Crystal record: YNiGa2Al4 (P4/mmm)

YNiGa2Al4 was derived from YPdGa2Al4 (P4/mmm; itself a constructed crystal) by replacing Pd by Ni.

Our DFT code relaxed the cell in PBEsol, with our DFT code's soft PAW datasets, plane waves to 420 eV, Gaussian smearing of 0.1 eV. A copy was also relaxed with the machine-learned potential MACE-MPA-0 and SCAN+rVV10 (VASP).

Computing times, on virtual CPUs of a shared AMD EPYC server
Method | k-points | One run
PBEsol (our DFT code) | 9×9×5 | 24 s on 1 CPU
r2SCAN (our DFT code) | 9×9×5 | 44 s on 1 CPU
SCAN+rVV10 (VASP) | 9×9×5 | not given
HSE06 (our DFT code) | 7×7×4 | 58 s on 2 CPUs
HISS (our DFT code) | 7×7×4 | 64 s on 2 CPUs
MACE-MPA-0 | n/a | under 1 s on 1 CPU
One run is the wall time to compute the 8-atom cell from scratch, at fixed geometry with those k-points, plus any analysis of its bands, orbitals and charges, which differs between methods.

The properties listed below are for a state with no moment on Ni. SCAN+rVV10 is the meta-GGA SCAN with nonlocal correlation for dispersion forces. The density of states is a broadened average over interpolated bands, and can be 20% or more from the value at the Fermi level itself.

The crystal is tetragonal (P4/mmm). Its primitive cell in extended XYZ format, in Å:
8
Lattice="4.0724 0 0 0 4.0724 0 0 0 8.1878" pbc="T T T"
Al 0 2.036 2.758
Al 0 2.036 5.43
Al 2.036 0 2.758
Al 2.036 0 5.43
Ga 2.036 2.036 1.186
Ga 2.036 2.036 7.002
Y 0 0 0
Ni 0 0 4.094

Property | Method and value
Formation energy (eV/atom) | PBEsol gives −0.506, MACE-MPA-0 gives −0.468, SCAN+rVV10 gives −0.576
Volume per atom (Å³) | PBEsol gives 16.97, MACE-MPA-0 gives 17.50, SCAN+rVV10 gives 16.90
Bulk modulus (GPa) | PBEsol gives 100, MACE-MPA-0 gives 85
Density of states at E_F (states/eV per atom) | PBEsol gives 0.19, SCAN+rVV10 gives 0.18
Shear modulus (GPa) | PBEsol gives 62, MACE-MPA-0 gives 47
Debye temperature from elasticity (K) | PBEsol gives 459, MACE-MPA-0 gives 404

It has no band gap in PBEsol. It has none in HSE06 or HISS either.

At 0 K, PBEsol finds no imaginary vibration at the zone centre, though MACE-MPA-0 finds it unstable, with imaginary vibration in a supercell of 32 atoms (down to 44i cm⁻¹).